Relaxed surfaces of CuAlSe2 (I-42d)

Miller indices refer to the conventional cell with roughly a = 5.5 Å, c = 10.8 Å. A slab's termination, or an adsorbate's site, needn't be the most stable one. Unless it was free, the lattice is the bulk crystal's, which may come from another functional.

A (110) slab (6 Al, 6 Cu and 12 Se atoms), relaxed in r2SCAN+rVV10:
24
Lattice="6.7172 0 0 -2.1348 6.3689 0 0 0 23.9841" pbc="T T F"
Se -0.974 5.595 6.598
Se 3.392 2.452 7.049
Cu 3.007 0.152 7.657
Al 5.364 3.61 7.68
Cu -1.867 6.076 8.741
Se 0.073 2.234 8.978
Al 2.286 3.132 9.026
Se 2.444 5.533 9.102
Cu -1.045 3.13 10.908
Se 3.391 2.373 11.036
Se -0.953 5.551 10.954
Al 1.308 6.349 11.045
Se 0.033 2.373 12.948
Al -2.051 6.349 12.939
Se 2.406 5.551 13.031
Cu 2.314 3.13 13.076
Se -0.915 5.533 14.882
Se 3.432 2.234 15.006
Al 5.645 3.132 14.958
Cu 1.491 6.076 15.243
Cu 6.365 0.152 16.327
Al 2.005 3.61 16.304
Se 0.034 2.452 16.935
Se 2.385 5.595 17.386

A (101) slab (6 Al, 6 Cu and 12 Se atoms), relaxed in r2SCAN+rVV10 with the first 10 atoms held:
24
Lattice="5.5481 0 0 -2.774 6.1176 0 0 0 28.3336" pbc="T T F"
Cu 2.774 2.43 11.374
Se 1.387 0.574 12.015
Al 0 4.86 12.61
Se -1.361 3.016 13.228
Al 0 1.172 13.846
Se 1.387 5.457 14.441
Cu 2.774 3.602 15.082
Se 1.361 1.758 15.701
Cu 0 6.032 16.319
Se -1.387 4.176 16.96
Se 1.386 3.079 7.04
Se -1.45 5.449 8.041
Al 2.331 1.413 8.294
Al 0.012 3.744 8.815
Se 4.25 1.827 9.574
Cu -2.627 6.057 10.031
Se 1.374 4.296 10.734
Al 0.011 2.355 17.583
Se 4.217 0.451 18.174
Al 2.893 4.775 18.938
Se 1.507 2.827 19.409
Cu 2.46 0.548 19.707
Cu -0.114 4.119 20.326
Se -1.782 5.431 21.032

A (110) slab (10 Al, 10 Cu and 20 Se atoms), relaxed in r2SCAN+rVV10 with the first 16 atoms held:
40
Lattice="6.7172 0 0 -2.1348 6.3689 0 0 0 31.8303" pbc="T T F"
Al 0 0 12.973
Se 0.028 2.374 12.991
Cu 2.291 3.184 12.973
Se 2.341 5.588 12.955
Cu 3.359 0 14.934
Al -1.067 3.184 14.934
Se -1.039 5.558 14.916
Se 3.408 2.403 14.953
Cu 0 0 16.896
Se 0.05 2.403 16.878
Al 2.291 3.184 16.896
Se 2.32 5.558 16.914
Se 3.387 2.374 18.839
Al 3.359 0 18.857
Cu -1.067 3.184 18.857
Se -1.018 5.588 18.876
Se -1.031 5.63 6.599
Se 3.361 2.487 7.015
Cu 2.961 0.197 7.625
Al 5.332 3.637 7.673
Cu -1.896 6.101 8.76
Se 0.038 2.269 8.989
Al 2.25 3.167 8.99
Se 2.4 5.566 9.055
Cu -1.049 3.156 10.947
Al 3.389 0.017 10.984
Se 3.376 2.405 10.986
Se -1.005 5.578 10.984
Al 0.03 0.017 20.846
Se 0.017 2.405 20.844
Se 2.353 5.578 20.846
Cu 2.31 3.156 20.883
Se 3.397 2.269 22.841
Al 5.608 3.167 22.84
Se -0.958 5.566 22.775
Cu 1.463 6.101 23.07
Cu 6.319 0.197 24.205
Al 1.973 3.637 24.157
Se 0.003 2.487 24.815
Se 2.328 5.63 25.231
